Relaxed structures: SrAgTeBr

In SrAgTeBr, a fraction x of the Te atoms was replaced by S. Every composition used one cell of 16 atoms with 4 of these sites, and the atoms and the lattice relaxed.

Sr4Ag4Te3SBr4 (I4mm), relaxed in PBEsol (VASP):
{"group": "I4mm", "cell": {"a": 6.718, "c": 18.636}, "sites": [["Ag", "8c", 0.2206, 0.2206, 0.2466], ["Br", "8c", 0.2474, 0.2474, 0.0016], ["S", "2a", 0, 0, 0.1612], ["Sr", "2a", 0, 0, 0.4046], ["Sr", "2a", 0, 0, 0.8915], ["Sr", "4b", 0, 0.5, 0.1042], ["Te", "2a", 0, 0, 0.677], ["Te", "4b", 0, 0.5, 0.3324]]}

Sr4Ag4Te3SBr4 (I4mm), relaxed in r2SCAN (VASP):
{"group": "I4mm", "cell": {"a": 6.8, "c": 19.229}, "sites": [["Ag", "8c", 0.2216, 0.2216, 0.2463], ["Br", "8c", 0.2479, 0.2479, 0.0019], ["S", "2a", 0, 0, 0.1627], ["Sr", "2a", 0, 0, 0.4062], ["Sr", "2a", 0, 0, 0.8953], ["Sr", "4b", 0, 0.5, 0.1023], ["Te", "2a", 0, 0, 0.6758], ["Te", "4b", 0, 0.5, 0.3314]]}

Sr2Ag2TeSBr2 (Imma), unstable to distortion according to a learned potential, relaxed in PBEsol (VASP):
{"group": "Imma", "cell": {"a": 6.649, "b": 6.693, "c": 18.346}, "sites": [["Ag", "8g", 0.25, 0.0357, 0.25], ["Br", "8f", 0.2459, 0, 0.5], ["S", "4e", 0, 0.25, 0.3308], ["Sr", "4e", 0, 0.25, 0.1002], ["Sr", "4e", 0, 0.25, 0.6094], ["Te", "4e", 0, 0.25, 0.8267]]}

Sr2Ag2TeSBr2 (Imma), unstable to distortion according to a learned potential, relaxed in r2SCAN (VASP):
{"group": "Imma", "cell": {"a": 6.758, "b": 6.786, "c": 18.768}, "sites": [["Ag", "8g", 0.25, 0.0366, 0.25], ["Br", "8f", 0.2461, 0, 0.5], ["S", "4e", 0, 0.25, 0.3301], ["Sr", "4e", 0, 0.25, 0.0986], ["Sr", "4e", 0, 0.25, 0.6077], ["Te", "4e", 0, 0.25, 0.8256]]}

Sr4Ag4TeS3Br4 (I4mm), unstable to distortion according to a learned potential, relaxed in PBEsol (VASP):
{"group": "I4mm", "cell": {"a": 6.622, "c": 18.03}, "sites": [["Ag", "8c", 0.2249, 0.2249, 0.2469], ["Br", "8c", 0.2472, 0.2472, 0.5009], ["S", "2a", 0, 0, 0.3338], ["S", "4b", 0, 0.5, 0.1763], ["Sr", "2a", 0, 0, 0.1002], ["Sr", "2a", 0, 0, 0.6144], ["Sr", "4b", 0, 0.5, 0.3936], ["Te", "2a", 0, 0, 0.8204]]}

Sr4Ag4TeS3Br4 (I4mm), unstable to distortion according to a learned potential, relaxed in r2SCAN (VASP):
{"group": "I4mm", "cell": {"a": 6.728, "c": 18.355}, "sites": [["Ag", "8c", 0.2252, 0.2252, 0.2464], ["Br", "8c", 0.2474, 0.2474, 0.5013], ["S", "2a", 0, 0, 0.3323], ["S", "4b", 0, 0.5, 0.1768], ["Sr", "2a", 0, 0, 0.0994], ["Sr", "2a", 0, 0, 0.6134], ["Sr", "4b", 0, 0.5, 0.3953], ["Te", "2a", 0, 0, 0.8198]]}

SrAgSBr (P4/nmm), relaxed in HSE06 (VASP):
{"group": "P4/nmm", "origin": 2, "cell": {"a": 5.09, "c": 8.081}, "sites": [["Ag", "2a", 0.25, 0.75, 0], ["Br", "2b", 0.25, 0.75, 0.5], ["S", "2c", 0.25, 0.25, 0.0973], ["Sr", "2c", 0.25, 0.25, 0.7194]]}

SrAgSBr (P4/nmm), relaxed in PBEsol (VASP):
{"group": "P4/nmm", "origin": 2, "cell": {"a": 4.959, "c": 8.056}, "sites": [["Ag", "2a", 0.25, 0.75, 0], ["Br", "2b", 0.25, 0.75, 0.5], ["S", "2c", 0.25, 0.25, 0.1046], ["Sr", "2c", 0.25, 0.25, 0.7218]]}
